Relaxed structures from a DFT study of BH3 adsorbed on bare Ir(111)

They can include metastable forms and reference structures, such as a clean host or a free molecule. Learned potentials proposed many of the starting structures, and made any amorphous part.

A slab (BH3Ir64), relaxed in r2SCAN+rVV10 with the first 32 atoms held:
68
Lattice="10.8437 0 0 -5.4218 9.3909 0 0 0 24" pbc="T T F"
Ir 0 1.565 5
Ir 2.711 1.565 5
Ir 5.422 1.565 5
Ir 8.133 1.565 5
Ir -1.355 3.913 5
Ir 1.355 3.913 5
Ir 4.066 3.913 5
Ir 6.777 3.913 5
Ir -2.711 6.261 5
Ir 0 6.261 5
Ir 2.711 6.261 5
Ir 5.422 6.261 5
Ir -4.066 8.608 5
Ir -1.355 8.608 5
Ir 1.355 8.608 5
Ir 4.066 8.608 5
Ir 1.355 0.783 7.213
Ir 4.066 0.783 7.213
Ir 6.777 0.783 7.213
Ir 9.488 0.783 7.213
Ir 0 3.13 7.213
Ir 2.711 3.13 7.213
Ir 5.422 3.13 7.213
Ir 8.133 3.13 7.213
Ir -1.355 5.478 7.213
Ir 1.355 5.478 7.213
Ir 4.066 5.478 7.213
Ir 6.777 5.478 7.213
Ir -2.711 7.826 7.213
Ir 0 7.826 7.213
Ir 2.711 7.826 7.213
Ir 5.422 7.826 7.213
Ir 4.076 2.341 9.396
Ir 6.782 2.338 9.387
Ir 9.487 2.348 9.392
Ir 1.359 2.355 9.39
Ir -2.701 4.695 9.387
Ir 0.012 4.712 9.408
Ir 2.706 4.699 9.382
Ir 5.425 4.693 9.385
Ir -4.056 7.038 9.395
Ir -1.331 7.04 9.405
Ir 1.365 7.037 9.407
Ir 4.06 7.044 9.382
Ir -2.695 9.381 9.392
Ir 0.014 9.37 9.405
Ir 2.702 9.371 9.408
Ir 5.417 9.383 9.39
Ir 0.003 1.563 11.561
Ir 2.706 1.565 11.56
Ir 5.414 1.587 11.56
Ir 8.142 1.579 11.557
Ir -1.364 3.897 11.557
Ir 1.363 3.877 11.56
Ir 4.067 3.919 11.561
Ir 6.776 3.913 11.558
Ir 2.755 6.234 11.623
Ir -2.735 6.254 11.56
Ir 5.416 6.255 11.561
Ir -4.07 8.611 11.56
Ir -1.396 8.631 11.562
Ir 4.101 8.618 11.56
Ir -0.042 6.236 11.718
Ir 1.355 8.655 11.718
B 1.431 6.999 13.063
H -0.382 6.051 13.253
H 1.345 9.046 13.253
H 1.567 6.921 14.244

A slab (BH3Ir64), relaxed in rev-vdW-DF2 with the first 32 atoms held:
68
Lattice="10.9141 0 0 -5.4571 9.4519 0 0 0 24.156" pbc="T T F"
Ir 0 1.575 5.033
Ir 2.729 1.575 5.033
Ir 5.457 1.575 5.033
Ir 8.186 1.575 5.033
Ir -1.364 3.938 5.033
Ir 1.364 3.938 5.033
Ir 4.092 3.938 5.033
Ir 6.821 3.938 5.033
Ir -2.729 6.302 5.033
Ir 0 6.302 5.033
Ir 2.729 6.302 5.033
Ir 5.457 6.302 5.033
Ir -4.092 8.664 5.033
Ir -1.364 8.664 5.033
Ir 1.364 8.664 5.033
Ir 4.092 8.664 5.033
Ir 1.364 0.788 7.26
Ir 4.092 0.788 7.26
Ir 6.821 0.788 7.26
Ir 9.55 0.788 7.26
Ir 0 3.15 7.26
Ir 2.729 3.15 7.26
Ir 5.457 3.15 7.26
Ir 8.186 3.15 7.26
Ir -1.364 5.514 7.26
Ir 1.364 5.514 7.26
Ir 4.092 5.514 7.26
Ir 6.821 5.514 7.26
Ir -2.729 7.877 7.26
Ir 0 7.877 7.26
Ir 2.729 7.877 7.26
Ir 5.457 7.877 7.26
Ir -1.358 2.365 9.441
Ir 4.099 2.359 9.449
Ir 6.823 2.362 9.447
Ir 2.733 4.723 9.448
Ir 5.464 4.723 9.449
Ir -1.362 7.088 9.441
Ir -5.446 9.446 9.442
Ir 2.73 9.446 9.441
Ir 1.371 2.363 9.454
Ir -2.721 4.735 9.47
Ir 0.004 4.736 9.466
Ir -4.077 7.082 9.465
Ir 1.357 7.081 9.466
Ir 4.097 7.083 9.454
Ir -2.714 9.442 9.466
Ir -0.004 9.44 9.47
Ir 0 1.571 11.633
Ir 2.73 1.59 11.636
Ir 5.469 1.586 11.635
Ir 8.191 1.572 11.633
Ir -1.359 3.895 11.63
Ir 1.381 3.921 11.639
Ir 4.099 3.935 11.639
Ir 6.818 3.923 11.635
Ir 2.752 6.296 11.639
Ir 5.445 6.293 11.636
Ir -4.127 8.684 11.631
Ir 1.405 8.682 11.63
Ir 4.096 8.666 11.633
Ir -2.771 6.273 11.72
Ir 0.059 6.267 11.72
Ir -1.36 8.715 11.72
B -1.354 7.083 13.1
H -2.46 6.457 13.512
H -0.266 6.455 13.524
H -1.363 8.356 13.511

A slab (BH3Ir64), relaxed in vdW-DF2 with the first 32 atoms held:
68
Lattice="11.2731 0 0 -5.6365 9.7628 0 0 0 24.9504" pbc="T T F"
Ir 0 1.627 5.198
Ir 2.818 1.627 5.198
Ir 5.637 1.627 5.198
Ir 8.455 1.627 5.198
Ir -1.409 4.068 5.198
Ir 1.409 4.068 5.198
Ir 4.227 4.068 5.198
Ir 7.045 4.068 5.198
Ir -2.818 6.509 5.198
Ir 0 6.509 5.198
Ir 2.818 6.509 5.198
Ir 5.637 6.509 5.198
Ir -4.227 8.949 5.198
Ir -1.409 8.949 5.198
Ir 1.409 8.949 5.198
Ir 4.227 8.949 5.198
Ir 1.409 0.814 7.499
Ir 4.227 0.814 7.499
Ir 7.045 0.814 7.499
Ir 9.864 0.814 7.499
Ir 0 3.254 7.499
Ir 2.818 3.254 7.499
Ir 5.637 3.254 7.499
Ir 8.455 3.254 7.499
Ir -1.409 5.695 7.499
Ir 1.409 5.695 7.499
Ir 4.227 5.695 7.499
Ir 7.045 5.695 7.499
Ir -2.818 8.136 7.499
Ir 0 8.136 7.499
Ir 2.818 8.136 7.499
Ir 5.637 8.136 7.499
Ir -1.406 2.447 9.744
Ir -1.411 7.323 9.739
Ir -5.627 9.757 9.744
Ir 2.814 9.757 9.744
Ir 1.413 2.442 9.76
Ir 4.231 2.438 9.754
Ir 7.044 2.442 9.751
Ir -2.813 4.898 9.783
Ir 0.001 4.898 9.777
Ir 2.82 4.881 9.753
Ir 5.641 4.88 9.754
Ir -4.211 7.315 9.776
Ir 1.395 7.313 9.777
Ir 4.228 7.318 9.76
Ir -0.012 9.75 9.783
Ir -2.804 9.752 9.776
Ir -0.003 1.625 12.013
Ir 2.817 1.644 12.016
Ir 5.646 1.641 12.016
Ir 8.459 1.625 12.012
Ir -1.406 4.016 12.008
Ir 1.424 4.051 12.019
Ir 4.231 4.066 12.021
Ir 7.039 4.053 12.016
Ir 2.84 6.505 12.019
Ir 5.622 6.501 12.016
Ir -4.274 8.976 12.009
Ir 1.456 8.973 12.008
Ir 4.228 8.953 12.012
Ir -2.862 6.48 12.109
Ir 0.057 6.476 12.11
Ir -1.406 9.001 12.109
B -1.404 7.319 13.538
H -2.476 6.712 13.944
H -1.413 8.553 13.942
H -0.352 6.711 13.963

A slab (BH3Ir64), relaxed in RPBE with the first 32 atoms held:
68
Lattice="10.9911 0 0 -5.4956 9.5186 0 0 0 24.3264" pbc="T T F"
Ir 0 1.586 5.068
Ir 2.748 1.586 5.068
Ir 5.496 1.586 5.068
Ir 8.244 1.586 5.068
Ir -1.373 3.966 5.068
Ir 1.373 3.966 5.068
Ir 4.121 3.966 5.068
Ir 6.869 3.966 5.068
Ir -2.748 6.346 5.068
Ir 0 6.346 5.068
Ir 2.748 6.346 5.068
Ir 5.496 6.346 5.068
Ir -4.121 8.725 5.068
Ir -1.373 8.725 5.068
Ir 1.373 8.725 5.068
Ir 4.121 8.725 5.068
Ir 1.373 0.794 7.311
Ir 4.121 0.794 7.311
Ir 6.869 0.794 7.311
Ir 9.617 0.794 7.311
Ir 0 3.173 7.311
Ir 2.748 3.173 7.311
Ir 5.496 3.173 7.311
Ir 8.244 3.173 7.311
Ir -1.373 5.553 7.311
Ir 1.373 5.553 7.311
Ir 4.121 5.553 7.311
Ir 6.869 5.553 7.311
Ir -2.748 7.932 7.311
Ir 0 7.932 7.311
Ir 2.748 7.932 7.311
Ir 5.496 7.932 7.311
Ir -1.368 2.383 9.505
Ir 1.381 2.38 9.518
Ir 4.128 2.375 9.513
Ir 6.87 2.379 9.51
Ir -2.74 4.77 9.535
Ir 0.003 4.771 9.531
Ir 2.752 4.757 9.511
Ir 5.503 4.756 9.512
Ir -4.105 7.131 9.53
Ir -1.372 7.138 9.503
Ir 1.366 7.13 9.53
Ir 4.125 7.133 9.518
Ir -5.484 9.512 9.505
Ir -2.733 9.508 9.53
Ir -0.005 9.507 9.535
Ir 2.748 9.512 9.504
Ir -0.001 1.583 11.711
Ir 2.748 1.602 11.714
Ir 5.506 1.598 11.713
Ir 8.248 1.583 11.711
Ir -1.37 3.92 11.707
Ir 1.39 3.949 11.717
Ir 4.127 3.963 11.718
Ir 6.864 3.951 11.713
Ir 2.77 6.34 11.717
Ir 5.483 6.338 11.714
Ir -4.159 8.747 11.709
Ir 1.416 8.745 11.707
Ir 4.124 8.728 11.711
Ir -2.789 6.318 11.807
Ir 0.057 6.313 11.806
Ir -1.371 8.775 11.807
B -1.364 7.133 13.188
H -2.472 6.507 13.598
H -0.278 6.506 13.617
H -1.374 8.408 13.597

A slab (BH3Ir64), relaxed in rev-vdW-DF2 with the first 32 atoms held:
68
Lattice="10.9141 0 0 -5.4571 9.4519 0 0 0 24.156" pbc="T T F"
Ir 0 1.575 5.033
Ir 2.729 1.575 5.033
Ir 5.457 1.575 5.033
Ir 8.186 1.575 5.033
Ir -1.364 3.938 5.033
Ir 1.364 3.938 5.033
Ir 4.092 3.938 5.033
Ir 6.821 3.938 5.033
Ir -2.729 6.302 5.033
Ir 0 6.302 5.033
Ir 2.729 6.302 5.033
Ir 5.457 6.302 5.033
Ir -4.092 8.664 5.033
Ir -1.364 8.664 5.033
Ir 1.364 8.664 5.033
Ir 4.092 8.664 5.033
Ir 1.364 0.788 7.26
Ir 4.092 0.788 7.26
Ir 6.821 0.788 7.26
Ir 9.55 0.788 7.26
Ir 0 3.15 7.26
Ir 2.729 3.15 7.26
Ir 5.457 3.15 7.26
Ir 8.186 3.15 7.26
Ir -1.364 5.514 7.26
Ir 1.364 5.514 7.26
Ir 4.092 5.514 7.26
Ir 6.821 5.514 7.26
Ir -2.729 7.877 7.26
Ir 0 7.877 7.26
Ir 2.729 7.877 7.26
Ir 5.457 7.877 7.26
Ir 1.367 2.37 9.45
Ir 6.825 2.355 9.448
Ir -2.72 4.726 9.448
Ir 2.723 4.73 9.444
Ir 5.459 4.724 9.446
Ir 4.086 7.091 9.444
Ir 5.452 9.446 9.45
Ir 4.1 2.357 9.456
Ir 9.548 2.364 9.453
Ir 0.012 4.743 9.47
Ir -4.085 7.084 9.455
Ir -1.341 7.086 9.467
Ir 1.371 7.084 9.467
Ir -2.715 9.443 9.452
Ir 0.013 9.432 9.467
Ir 2.719 9.432 9.47
Ir 0.001 1.574 11.636
Ir 2.722 1.576 11.635
Ir 5.447 1.599 11.636
Ir 8.194 1.591 11.633
Ir -1.374 3.922 11.633
Ir 1.371 3.903 11.637
Ir 4.091 3.944 11.636
Ir 6.818 3.939 11.634
Ir -2.755 6.296 11.636
Ir 5.45 6.298 11.636
Ir -4.098 8.668 11.635
Ir -1.407 8.688 11.639
Ir 4.126 8.674 11.637
Ir 2.775 6.274 11.695
Ir -0.046 6.276 11.785
Ir 1.362 8.716 11.785
B 1.434 7.049 13.131
H -0.403 6.083 13.331
H 1.351 9.124 13.331
H 1.566 6.973 14.318

A slab (BH3Ir64), relaxed in vdW-DF2 with the first 32 atoms held:
68
Lattice="11.2731 0 0 -5.6365 9.7628 0 0 0 24.9504" pbc="T T F"
Ir 0 1.627 5.198
Ir 2.818 1.627 5.198
Ir 5.637 1.627 5.198
Ir 8.455 1.627 5.198
Ir -1.409 4.068 5.198
Ir 1.409 4.068 5.198
Ir 4.227 4.068 5.198
Ir 7.045 4.068 5.198
Ir -2.818 6.509 5.198
Ir 0 6.509 5.198
Ir 2.818 6.509 5.198
Ir 5.637 6.509 5.198
Ir -4.227 8.949 5.198
Ir -1.409 8.949 5.198
Ir 1.409 8.949 5.198
Ir 4.227 8.949 5.198
Ir 1.409 0.814 7.499
Ir 4.227 0.814 7.499
Ir 7.045 0.814 7.499
Ir 9.864 0.814 7.499
Ir 0 3.254 7.499
Ir 2.818 3.254 7.499
Ir 5.637 3.254 7.499
Ir 8.455 3.254 7.499
Ir -1.409 5.695 7.499
Ir 1.409 5.695 7.499
Ir 4.227 5.695 7.499
Ir 7.045 5.695 7.499
Ir -2.818 8.136 7.499
Ir 0 8.136 7.499
Ir 2.818 8.136 7.499
Ir 5.637 8.136 7.499
Ir 2.804 4.891 9.748
Ir 4.211 7.328 9.748
Ir 4.231 2.437 9.762
Ir 7.043 2.432 9.753
Ir 9.855 2.445 9.759
Ir 1.406 2.453 9.754
Ir -2.813 4.887 9.753
Ir 0.009 4.91 9.781
Ir 5.632 4.883 9.75
Ir -4.223 7.32 9.762
Ir -1.383 7.323 9.776
Ir 1.41 7.321 9.778
Ir 0.012 9.739 9.776
Ir 2.797 9.739 9.781
Ir -2.806 9.755 9.757
Ir 5.624 9.759 9.754
Ir -0.004 1.629 12.014
Ir 2.806 1.631 12.015
Ir 8.459 1.647 12.011
Ir 5.62 1.657 12.014
Ir 1.41 4.027 12.016
Ir -1.425 4.053 12.011
Ir 4.217 4.082 12.017
Ir 7.035 4.073 12.013
Ir -2.853 6.506 12.013
Ir 5.618 6.508 12.017
Ir -4.238 8.957 12.015
Ir -1.464 8.98 12.02
Ir 4.262 8.967 12.016
Ir 2.857 6.485 12.089
Ir -0.055 6.483 12.229
Ir 1.403 9.007 12.229
B 1.5 7.269 13.538
H -0.461 6.279 13.766
H 1.378 9.465 13.766
H 1.631 7.194 14.711

A slab (BH3Ir64), relaxed in RPBE with the first 32 atoms held:
68
Lattice="10.9911 0 0 -5.4956 9.5186 0 0 0 24.3264" pbc="T T F"
Ir 0 1.586 5.068
Ir 2.748 1.586 5.068
Ir 5.496 1.586 5.068
Ir 8.244 1.586 5.068
Ir -1.373 3.966 5.068
Ir 1.373 3.966 5.068
Ir 4.121 3.966 5.068
Ir 6.869 3.966 5.068
Ir -2.748 6.346 5.068
Ir 0 6.346 5.068
Ir 2.748 6.346 5.068
Ir 5.496 6.346 5.068
Ir -4.121 8.725 5.068
Ir -1.373 8.725 5.068
Ir 1.373 8.725 5.068
Ir 4.121 8.725 5.068
Ir 1.373 0.794 7.311
Ir 4.121 0.794 7.311
Ir 6.869 0.794 7.311
Ir 9.617 0.794 7.311
Ir 0 3.173 7.311
Ir 2.748 3.173 7.311
Ir 5.496 3.173 7.311
Ir 8.244 3.173 7.311
Ir -1.373 5.553 7.311
Ir 1.373 5.553 7.311
Ir 4.121 5.553 7.311
Ir 6.869 5.553 7.311
Ir -2.748 7.932 7.311
Ir 0 7.932 7.311
Ir 2.748 7.932 7.311
Ir 5.496 7.932 7.311
Ir 1.376 2.387 9.513
Ir 4.129 2.374 9.519
Ir 6.872 2.371 9.512
Ir 9.615 2.38 9.517
Ir -2.739 4.76 9.512
Ir 0.012 4.778 9.535
Ir 2.742 4.764 9.508
Ir 5.497 4.758 9.509
Ir -4.113 7.134 9.519
Ir -1.349 7.136 9.531
Ir 1.381 7.134 9.529
Ir 4.114 7.141 9.508
Ir -2.732 9.509 9.516
Ir 0.014 9.498 9.531
Ir 2.737 9.498 9.534
Ir 5.489 9.512 9.513
Ir 0 1.585 11.714
Ir 2.741 1.587 11.713
Ir 5.486 1.611 11.714
Ir 8.25 1.602 11.711
Ir 1.38 3.929 11.714
Ir -1.385 3.95 11.711
Ir 4.12 3.974 11.714
Ir 6.866 3.967 11.712
Ir -2.775 6.34 11.714
Ir 5.487 6.342 11.714
Ir -4.127 8.729 11.713
Ir 4.156 8.737 11.714
Ir -1.419 8.75 11.716
Ir 2.791 6.32 11.78
Ir -0.044 6.321 11.879
Ir 1.372 8.775 11.879
B 1.442 7.099 13.225
H -0.373 6.141 13.428
H 1.364 9.152 13.428
H 1.578 7.022 14.414
